Relaxed structures: In0.3125Al0.5Ga0.1875As0.1875P0.8125/GaAs on GaAs(001)

Each layer is strained to the substrate's lattice, and an alloy is one quasirandom cell.

Bulk In0.3125Al0.5Ga0.1875As0.1875P0.8125, strained in its (001) plane (8 Al, 3 As, 3 Ga, 5 In and 13 P atoms), relaxed in r2SCAN+rVV10:
32
Lattice="7.9917 0 0 0 7.9917 0 0 0 11.1847" pbc="T T T"
In 0.083 0.027 0.727
In 3.951 4.003 0.712
Al 3.894 7.991 0.677
Ga 0.057 3.972 0.762
P 6.081 4.071 2.096
As 5.876 7.906 2.091
P 2.109 0.011 2.236
P 1.922 3.98 2.233
Al 5.955 5.947 3.535
Al 2.041 5.988 3.515
Al 2.006 1.998 3.559
In 5.991 2.032 3.59
As 0.02 6.006 4.902
P 3.978 5.969 4.907
P 0.118 1.993 4.987
P 3.878 2.007 4.988
Al 0.042 0.03 6.308
Ga 0.062 3.974 6.304
Al 3.953 3.995 6.265
Al 3.946 7.983 6.259
P 5.985 0.02 7.488
P 5.982 3.979 7.492
P 1.996 0.004 7.686
P 2.032 3.997 7.684
Ga 2.002 2.011 9.045
Al 2.034 5.991 8.998
In 5.95 5.996 9.001
In 5.987 2.001 9.053
P 3.887 1.912 10.471
P 0.101 2.103 10.477
As 0.105 5.89 10.452
P 3.876 6.088 10.453

A superlattice of the two layers (12 Al, 29 As, 28 Ga, 8 In and 19 P atoms), relaxed in r2SCAN:
96
Lattice="7.9917 0 0 0 7.9917 0 0 0 33.7313" pbc="T T T"
In 3.979 4.006 0.732
In 0.057 7.978 0.716
Al 3.929 7.988 0.707
Ga 0.017 4.022 0.759
P 6.082 4.09 2.138
As 5.887 7.896 2.133
P 2.099 0.01 2.21
P 1.911 3.993 2.203
Al 1.996 2.006 3.534
Al 2.042 5.991 3.503
In 6.002 2.035 3.603
Al 5.953 5.95 3.576
As 0.032 6.009 4.907
P 3.964 5.973 4.913
P 0.129 1.996 4.987
P 3.869 2.013 4.969
Al 3.941 0.001 6.249
Al 0.048 0.034 6.303
Ga 0.066 3.976 6.303
Al 3.948 3.993 6.257
P 5.984 0.024 7.473
P 5.979 3.981 7.48
P 1.998 0.008 7.678
P 2.033 3.995 7.678
Ga 2.002 2.011 9.033
In 5.988 2.002 9.042
Al 2.037 5.992 8.98
In 5.951 6 8.988
As 0.111 5.891 10.434
P 3.873 6.087 10.435
P 3.885 1.911 10.456
P 0.104 2.1 10.462
Al 3.887 7.989 11.84
In 0.093 0.026 11.899
Ga 0.063 3.969 11.925
In 3.943 4.003 11.877
P 6.083 4.069 13.24
As 5.873 7.904 13.238
P 2.117 0.012 13.415
P 1.921 3.976 13.41
Al 2.011 1.996 14.744
In 5.989 2.029 14.727
Al 5.955 5.943 14.669
Al 2.044 5.986 14.688
As 0 6 16.043
P 4.002 5.956 16.047
P 0.098 1.983 16.139
P 3.904 2.015 16.153
Ga 0.025 3.969 17.441
Ga 3.977 4.007 17.442
Ga 3.987 7.966 17.395
Ga 0.013 0.017 17.456
As 5.982 0.001 18.824
As 5.996 3.986 18.827
As 2.001 4.006 18.872
As 2.014 7.972 18.852
Ga 5.984 1.994 20.245
Ga 5.996 5.99 20.234
Ga 2.009 1.99 20.253
Ga 1.998 5.995 20.276
As 3.999 1.996 21.67
As 7.991 1.993 21.651
As 4.007 5.992 21.664
As 7.983 5.994 21.664
Ga 7.989 0.001 23.071
Ga 3.999 3.996 23.074
Ga 7.99 3.992 23.069
Ga 3.999 7.988 23.076
As 5.996 0 24.484
As 1.999 3.996 24.481
As 5.994 3.994 24.485
As 1.996 7.99 24.481
Ga 1.998 1.997 25.892
Ga 5.993 1.996 25.891
Ga 1.997 5.994 25.895
Ga 5.994 5.995 25.893
As 3.998 1.989 27.302
As 7.988 2.003 27.3
As 3.997 6.004 27.307
As 7.989 5.989 27.305
Ga 3.997 0.004 28.738
Ga 7.988 0.003 28.701
Ga 4.001 3.993 28.696
Ga 7.983 3.994 28.723
As 1.973 0.01 30.125
As 6.014 0.003 30.14
As 2.012 3.989 30.101
As 5.975 3.996 30.134
Ga 1.988 2.014 31.538
Ga 1.995 5.982 31.503
Ga 5.995 2.002 31.558
Ga 5.991 5.993 31.553
As 3.983 1.913 32.943
As 0.022 5.894 32.926
As 3.966 6.085 32.923
As 0.003 2.105 32.968
